Relaxed structures: SrY2Te4

In SrY2Te4, a fraction x of the Y atoms was replaced by Sc. Every composition used one cell of 7 atoms with 2 of these sites, and the atoms and the lattice relaxed.

SrY2Te4 (P2/m), relaxed in GAM (VASP):
{"group": "P2/m", "cell": {"a": 7.686, "b": 4.545, "c": 8.196, "beta": 107.43}, "sites": [["Sr", "1a", 0, 0, 0], ["Te", "2m", 0.2398, 0, 0.7208], ["Te", "2n", 0.2635, 0.5, 0.2704], ["Y", "1f", 0, 0.5, 0.5], ["Y", "1g", 0.5, 0, 0.5]]}

SrYScTe4 (P2/m), relaxed in PBEsol (our DFT code):
{"group": "P2/m", "cell": {"a": 7.344, "b": 4.297, "c": 8.015, "beta": 106.97}, "sites": [["Sc", "1f", 0, 0.5, 0.5], ["Sr", "1a", 0, 0, 0], ["Te", "2m", 0.2287, 0, 0.7139], ["Te", "2n", 0.2564, 0.5, 0.2734], ["Y", "1g", 0.5, 0, 0.5]]}

SrYScTe4 (P2/m), relaxed in r2SCAN (our DFT code):
{"group": "P2/m", "cell": {"a": 7.479, "b": 4.37, "c": 8.089, "beta": 107.0}, "sites": [["Sc", "1f", 0, 0.5, 0.5], ["Sr", "1a", 0, 0, 0], ["Te", "2m", 0.2275, 0, 0.7122], ["Te", "2n", 0.2561, 0.5, 0.2745], ["Y", "1g", 0.5, 0, 0.5]]}

SrYScTe4 (P2/m), relaxed in GAM (VASP):
{"group": "P2/m", "cell": {"a": 7.593, "b": 4.457, "c": 8.202, "beta": 106.92}, "sites": [["Sc", "1f", 0, 0.5, 0.5], ["Sr", "1a", 0, 0, 0], ["Te", "2m", 0.2261, 0, 0.7094], ["Te", "2n", 0.2563, 0.5, 0.2762], ["Y", "1g", 0.5, 0, 0.5]]}

SrSc2Te4 (P2/m), relaxed in PBEsol (our DFT code):
{"group": "P2/m", "cell": {"a": 7.101, "b": 4.215, "c": 7.923, "beta": 107.2}, "sites": [["Sc", "1f", 0, 0.5, 0.5], ["Sc", "1g", 0.5, 0, 0.5], ["Sr", "1a", 0, 0, 0], ["Te", "2m", 0.2427, 0, 0.7158], ["Te", "2n", 0.2693, 0.5, 0.2801]]}

SrSc2Te4 (P2/m), relaxed in r2SCAN (our DFT code):
{"group": "P2/m", "cell": {"a": 7.233, "b": 4.286, "c": 8.004, "beta": 107.19}, "sites": [["Sc", "1f", 0, 0.5, 0.5], ["Sc", "1g", 0.5, 0, 0.5], ["Sr", "1a", 0, 0, 0], ["Te", "2m", 0.2407, 0, 0.7135], ["Te", "2n", 0.2683, 0.5, 0.2813]]}

SrSc2Te4 (P2/m), relaxed in GAM (VASP):
{"group": "P2/m", "cell": {"a": 7.342, "b": 4.376, "c": 8.135, "beta": 107.06}, "sites": [["Sc", "1f", 0, 0.5, 0.5], ["Sc", "1g", 0.5, 0, 0.5], ["Sr", "1a", 0, 0, 0], ["Te", "2m", 0.2389, 0, 0.7101], ["Te", "2n", 0.2672, 0.5, 0.2823]]}
